Relaxed point defects in KNaBiS2 (Pc)

Each is one defect in a periodic cell, named by the atoms that it adds and removes. Nearby atoms may have rearranged, and its site needn't be the most stable one. Unless it was free, the lattice is the bulk crystal's, which may come from another functional.

One Bi vacancy (Bi11K12Na12S24, net moment 1 μB), relaxed in r2SCAN+rVV10:
59
Lattice="-8.9964 0 7.1659 -18.7791 -9.8676 21.449 16.42 9.8676 -0.0975" pbc="T T T"
S 2.033 1.475 2.583
S 10.62 6.688 2.876
S -2.428 1.721 4.516
S 6.324 5.905 4.995
Na 4.496 4.038 6.079
S -6.733 -1.089 6.353
S 1.857 3.125 6.649
K -1.123 0.971 7.32
K 7.688 6.219 7.794
S 5.281 8.202 8.159
S -3.257 3.455 8.661
Na -5.298 -0.56 8.913
Bi 1.459 3.395 9.167
Na 4.357 5.896 9.492
S -6.465 -2.876 10
K -9.358 -0.845 10.735
K -1.54 2.894 11.323
S -10.772 -3.816 12.031
S -3.535 0.406 12.021
Bi -7.134 -3.453 12.347
Na -6.25 0.93 12.35
Bi 1.251 6.421 12.57
Bi -12.469 -2.079 12.832
Na 3.931 3.991 13.007
S -7.762 -1.182 13.413
S 1.087 3.208 13.634
K -1.724 0.844 14.531
K -9.479 -3.602 14.885
S -11.861 -1.681 15.271
S -3.189 3.66 15.581
Na -6.646 -1.07 15.973
Bi 0.894 3.408 16.167
Bi -4.885 1.949 16.422
Na -12.793 -3.863 16.763
S -8.227 1.018 17.022
S -7.538 -3.352 17.481
K -10.149 -1.269 17.968
K -1.858 3.422 18.34
S -4.262 1.589 18.872
S -11.657 -3.718 19.357
Na -6.946 0.973 19.488
Na -13.271 -5.939 20.183
Bi -13.295 -1.874 20.165
S -16.038 -6.721 20.512
S -8.435 -1.015 20.617
K -18.623 -8.7 21.519
K -10.621 -3.835 22.302
S -20.258 -5.996 22.747
S -12.814 -1.626 22.696
Bi -15.632 -6.349 22.981
Na -7.222 -0.928 23.062
Bi -21.829 -7.822 23.52
Na -13.745 -3.869 24.046
S -8.831 1.094 24.118
K -10.977 -1.045 25.203
K -18.72 -6.137 25.476
Na -23.924 -8.973 26.607
Bi -16.836 -3.399 27.197
Bi -14.087 -2.106 27.175
